Relaxed structures from a DFT study of cyclo[C(CHCH3)CHCHCHCH] adsorbed on Ru/Si-terminated CsCl-type RuSi(110)

They can include metastable forms and reference structures, such as a clean host or a free molecule. Learned potentials proposed many of the starting structures, and made any amorphous part.

A slab (C7H8Ru32Si32), relaxed in rev-vdW-DF2 with the first 32 atoms held:
79
Lattice="10.1525 0 0 -3.3842 9.5719 0 0 0 25" pbc="T T F"
Ru 0.846 1.196 6
Si 3.384 1.196 6
Ru 5.922 1.196 6
Si 8.46 1.196 6
Si 0 3.59 6
Ru 2.538 3.59 6
Si 5.076 3.59 6
Ru 7.614 3.59 6
Ru -0.846 5.982 6
Si 1.692 5.982 6
Ru 4.23 5.982 6
Si 6.768 5.982 6
Si -1.692 8.375 6
Ru 0.846 8.375 6
Si 3.384 8.375 6
Ru 5.922 8.375 6
Si 0 0 8.072
Ru 2.538 0 8.072
Si 5.076 0 8.072
Ru 7.614 0 8.072
Ru -0.846 2.393 8.072
Si 1.692 2.393 8.072
Ru 4.23 2.393 8.072
Si 6.768 2.393 8.072
Si -1.692 4.786 8.072
Ru 0.846 4.786 8.072
Si 3.384 4.786 8.072
Ru 5.922 4.786 8.072
Ru -2.538 7.179 8.072
Si 0 7.179 8.072
Ru 2.538 7.179 8.072
Si 5.076 7.179 8.072
Ru 0.798 1.216 10.117
Ru 5.929 1.193 10.082
Ru 2.542 3.581 10.085
Ru 7.606 3.595 10.127
Ru 4.27 5.948 10.114
Ru -0.873 6.006 10.107
Ru 0.839 8.379 10.083
Ru 5.953 8.359 10.124
Si 3.379 1.192 10.164
Si 8.458 1.185 10.205
Si 0.008 3.584 10.212
Si 5.059 3.574 10.186
Si 1.7 5.991 10.156
Si 6.771 5.987 10.231
Si -1.689 8.39 10.194
Si 3.379 8.381 10.175
Ru 2.533 0.017 12.117
Ru 4.218 2.356 12.115
Ru 0.898 4.831 12.101
Ru 2.535 7.174 12.11
Ru 4.212 9.568 12.132
Si 1.683 2.41 12.234
Si 6.74 2.374 12.161
Si -1.613 4.8 12.184
Ru 5.932 4.79 12.248
Si 5.026 7.203 12.185
Si -0.003 0.012 12.296
Ru 9.273 2.424 12.257
Si 3.403 4.785 12.29
Ru 7.6 7.146 12.256
Si 0.027 7.23 12.256
Si 1.675 9.532 12.315
C 6.615 4.251 14.445
C 6.228 5.621 14.415
C 7.443 6.454 14.447
C 8.877 2.948 14.482
C 8.076 4.182 14.574
C -1.613 5.508 14.634
H 5.258 5.991 14.745
H 8.281 2.082 14.804
H 5.957 3.439 14.757
H -0.572 5.801 14.764
H 0.713 3.798 14.86
H 7.431 7.416 14.965
H 0.599 2.054 15.15
C 0.049 3.002 15.234
H -0.136 3.201 16.307

A slab (C7H8Ru32Si32), relaxed in rev-vdW-DF2 with the first 32 atoms held:
79
Lattice="10.1525 0 0 -3.3842 9.5719 0 0 0 25" pbc="T T F"
Ru 0.846 1.196 6
Si 3.384 1.196 6
Ru 5.922 1.196 6
Si 8.46 1.196 6
Si 0 3.59 6
Ru 2.538 3.59 6
Si 5.076 3.59 6
Ru 7.614 3.59 6
Ru -0.846 5.982 6
Si 1.692 5.982 6
Ru 4.23 5.982 6
Si 6.768 5.982 6
Si -1.692 8.375 6
Ru 0.846 8.375 6
Si 3.384 8.375 6
Ru 5.922 8.375 6
Si 0 0 8.072
Ru 2.538 0 8.072
Si 5.076 0 8.072
Ru 7.614 0 8.072
Ru -0.846 2.393 8.072
Si 1.692 2.393 8.072
Ru 4.23 2.393 8.072
Si 6.768 2.393 8.072
Si -1.692 4.786 8.072
Ru 0.846 4.786 8.072
Si 3.384 4.786 8.072
Ru 5.922 4.786 8.072
Ru -2.538 7.179 8.072
Si 0 7.179 8.072
Ru 2.538 7.179 8.072
Si 5.076 7.179 8.072
Ru 0.846 1.19 10.085
Ru 5.921 1.204 10.085
Ru 2.542 3.595 10.086
Ru 7.58 3.611 10.122
Ru -0.883 6.012 10.13
Ru 4.267 5.956 10.126
Ru 5.959 8.35 10.123
Ru 0.84 8.372 10.087
Si 3.383 1.196 10.158
Si 8.463 1.196 10.167
Si 0.022 3.575 10.182
Si 5.073 3.582 10.207
Si 1.693 5.981 10.173
Si 6.766 5.985 10.246
Si -1.689 8.38 10.211
Si 3.367 8.385 10.18
Ru 2.555 0.026 12.122
Ru 7.62 0.023 12.105
Ru 4.205 2.369 12.12
Ru 9.303 2.368 12.117
Si -1.626 4.736 12.134
Ru 0.862 4.802 12.121
Ru 2.522 7.164 12.116
Si 5.019 7.215 12.18
Si 0.012 0.01 12.254
Si 1.669 2.408 12.29
Si 6.747 2.372 12.253
Si 3.382 4.775 12.259
Ru 5.949 4.803 12.308
Si 0.008 7.205 12.261
Ru 7.581 7.158 12.321
Si 1.71 9.558 12.286
C 6.939 4.943 14.38
C 7.786 6.173 14.388
C 5.588 5.341 14.554
C 6.934 7.295 14.572
H 7.336 3.975 14.683
H -1.322 6.144 14.696
C 5.565 6.795 14.825
H 4.808 4.679 14.927
H -2.863 8.252 14.951
H 3.656 9.442 15.177
C 4.499 7.475 15.315
H 3.574 6.907 15.468
H 5.407 9.437 15.481
C 4.469 8.913 15.705
H 4.258 9.013 16.784

A slab (C7H8Ru32Si32), relaxed in rev-vdW-DF2 with the first 32 atoms held:
79
Lattice="10.1525 0 0 -3.3842 9.5719 0 0 0 25" pbc="T T F"
Ru 0.846 1.196 6
Si 3.384 1.196 6
Ru 5.922 1.196 6
Si 8.46 1.196 6
Si 0 3.59 6
Ru 2.538 3.59 6
Si 5.076 3.59 6
Ru 7.614 3.59 6
Ru -0.846 5.982 6
Si 1.692 5.982 6
Ru 4.23 5.982 6
Si 6.768 5.982 6
Si -1.692 8.375 6
Ru 0.846 8.375 6
Si 3.384 8.375 6
Ru 5.922 8.375 6
Si 0 0 8.072
Ru 2.538 0 8.072
Si 5.076 0 8.072
Ru 7.614 0 8.072
Ru -0.846 2.393 8.072
Si 1.692 2.393 8.072
Ru 4.23 2.393 8.072
Si 6.768 2.393 8.072
Si -1.692 4.786 8.072
Ru 0.846 4.786 8.072
Si 3.384 4.786 8.072
Ru 5.922 4.786 8.072
Ru -2.538 7.179 8.072
Si 0 7.179 8.072
Ru 2.538 7.179 8.072
Si 5.076 7.179 8.072
Ru 5.935 8.393 10.042
Ru 0.848 1.205 10.09
Ru 5.927 1.181 10.085
Ru 2.498 3.599 10.123
Ru 7.619 3.587 10.088
Ru -0.821 5.949 10.117
Ru 4.188 5.97 10.059
Ru 0.862 8.361 10.097
Si 3.376 1.195 10.176
Si 8.463 1.192 10.176
Si -0.005 3.572 10.205
Si 5.084 3.587 10.176
Si 1.688 5.975 10.217
Si 6.734 6.004 10.188
Si -1.704 8.383 10.179
Si 3.428 8.371 10.208
Ru 2.519 0.017 12.127
Ru 4.24 2.37 12.111
Ru 9.293 2.383 12.133
Ru 5.925 4.814 12.111
Ru 7.581 7.173 12.125
Ru 4.264 9.555 12.135
Si 5.066 0.006 12.235
Si 1.689 2.398 12.249
Si -1.673 4.779 12.245
Si 3.468 4.814 12.197
Si -0.074 7.223 12.176
Ru 2.499 7.178 12.201
Si 6.76 2.397 12.266
Ru 0.888 4.826 12.257
Si 6.741 9.511 12.276
Si 5.039 7.138 12.902
C 2.196 6.763 14.399
C 1.202 5.66 14.454
H 0.157 5.839 14.716
C 3.466 6.189 14.842
H 1.906 7.752 14.77
C 1.903 4.496 14.868
C 4.74 6.938 14.85
H 1.44 3.535 15.091
C 3.275 4.814 15.062
H 6.131 5.298 15.203
H 4.561 7.976 15.187
H 4.05 4.101 15.336
H 6.81 6.903 15.508
C 5.897 6.297 15.607
H 5.664 6.19 16.68

A slab (C7H8Ru32Si32), relaxed in rev-vdW-DF2 with the first 32 atoms held:
79
Lattice="10.1525 0 0 -3.3842 9.5719 0 0 0 25" pbc="T T F"
Ru 0.846 1.196 6
Si 3.384 1.196 6
Ru 5.922 1.196 6
Si 8.46 1.196 6
Si 0 3.59 6
Ru 2.538 3.59 6
Si 5.076 3.59 6
Ru 7.614 3.59 6
Ru -0.846 5.982 6
Si 1.692 5.982 6
Ru 4.23 5.982 6
Si 6.768 5.982 6
Si -1.692 8.375 6
Ru 0.846 8.375 6
Si 3.384 8.375 6
Ru 5.922 8.375 6
Si 0 0 8.072
Ru 2.538 0 8.072
Si 5.076 0 8.072
Ru 7.614 0 8.072
Ru -0.846 2.393 8.072
Si 1.692 2.393 8.072
Ru 4.23 2.393 8.072
Si 6.768 2.393 8.072
Si -1.692 4.786 8.072
Ru 0.846 4.786 8.072
Si 3.384 4.786 8.072
Ru 5.922 4.786 8.072
Ru -2.538 7.179 8.072
Si 0 7.179 8.072
Ru 2.538 7.179 8.072
Si 5.076 7.179 8.072
Ru 0.84 1.193 10.079
Ru 5.928 1.195 10.078
Ru 2.541 3.593 10.08
Ru 7.587 3.605 10.122
Ru -0.9 6.016 10.143
Ru 4.269 5.957 10.126
Ru 5.963 8.347 10.137
Ru 0.837 8.37 10.082
Si 3.387 1.2 10.152
Si 8.46 1.198 10.175
Si 0.011 3.578 10.182
Si 5.068 3.58 10.178
Si 1.692 5.984 10.171
Si 6.766 5.976 10.241
Si -1.682 8.385 10.198
Si 3.368 8.385 10.182
Ru 2.556 0.041 12.104
Ru 7.609 0.018 12.123
Ru 4.227 2.381 12.101
Ru 9.312 2.371 12.122
Ru 0.866 4.799 12.111
Ru 2.515 7.171 12.116
Si 0.007 0.024 12.228
Si 6.768 2.377 12.242
Si -1.639 4.749 12.187
Si 5.009 7.216 12.169
Si 1.69 2.417 12.282
Si 3.377 4.781 12.267
Ru 5.946 4.798 12.278
Si 0.001 7.192 12.264
Si 1.703 9.562 12.286
Ru -2.542 7.204 12.368
C 6.056 5.602 14.396
C 7.308 6.399 14.544
H 5.089 6.043 14.644
C 7.342 7.811 14.604
C 6.39 4.252 14.674
H 6.364 8.3 14.681
H 1.774 0.017 14.915
H 5.662 3.475 14.9
C -1.817 5.454 14.982
C 7.79 4.199 15.059
H -0.713 8.07 15.13
H -0.775 5.71 15.162
H 8.326 3.287 15.319
C -1.688 8.553 15.279
H -1.886 8.6 16.365

A slab (C7H8Ru32Si32), relaxed in rev-vdW-DF2 with the first 32 atoms held:
79
Lattice="10.1525 0 0 -3.3842 9.5719 0 0 0 25" pbc="T T F"
Ru 0.846 1.196 6
Si 3.384 1.196 6
Ru 5.922 1.196 6
Si 8.46 1.196 6
Si 0 3.59 6
Ru 2.538 3.59 6
Si 5.076 3.59 6
Ru 7.614 3.59 6
Ru -0.846 5.982 6
Si 1.692 5.982 6
Ru 4.23 5.982 6
Si 6.768 5.982 6
Si -1.692 8.375 6
Ru 0.846 8.375 6
Si 3.384 8.375 6
Ru 5.922 8.375 6
Si 0 0 8.072
Ru 2.538 0 8.072
Si 5.076 0 8.072
Ru 7.614 0 8.072
Ru -0.846 2.393 8.072
Si 1.692 2.393 8.072
Ru 4.23 2.393 8.072
Si 6.768 2.393 8.072
Si -1.692 4.786 8.072
Ru 0.846 4.786 8.072
Si 3.384 4.786 8.072
Ru 5.922 4.786 8.072
Ru -2.538 7.179 8.072
Si 0 7.179 8.072
Ru 2.538 7.179 8.072
Si 5.076 7.179 8.072
Ru 2.553 3.614 10.044
Ru 0.861 1.16 10.059
Ru 5.909 1.207 10.079
Ru 7.614 3.6 10.086
Ru -0.888 6.004 10.117
Ru 4.241 5.991 10.088
Ru 0.837 8.386 10.087
Ru 5.945 8.351 10.117
Si 3.363 1.231 10.2
Si 8.468 1.195 10.175
Si 0.035 3.559 10.181
Si 5.071 3.594 10.169
Si 1.705 5.973 10.174
Si 6.759 5.98 10.212
Si -1.706 8.382 10.221
Si 3.384 8.365 10.169
Ru -0.817 2.392 12.1
Ru 4.194 2.422 12.126
Ru 0.847 4.759 12.121
Ru 5.909 4.764 12.129
Ru 2.555 7.159 12.126
Ru 4.19 9.569 12.101
Si 6.769 2.388 12.247
Si 8.444 4.78 12.245
Si 0.069 7.123 12.158
Si 5.076 7.181 12.213
Ru -0.794 9.525 12.185
Si 1.702 9.558 12.233
Si 3.334 4.736 12.28
Ru -2.52 7.231 12.268
Si 10.098 0.057 12.454
Si 1.66 2.374 12.818
C -1.631 7.757 14.445
C -0.996 9.083 14.445
C 7.118 7.927 14.511
C -3.307 9.382 14.568
C 1.352 0.485 14.662
H -1.108 6.845 14.73
C 1.529 1.943 14.766
H 0.027 9.226 14.795
H 6.416 7.17 14.853
H 9.323 0.222 15.01
H 3.701 2.052 15.009
H 0.621 2.418 15.166
C 2.782 2.406 15.507
H 2.831 3.505 15.525
H 2.791 2.039 16.547
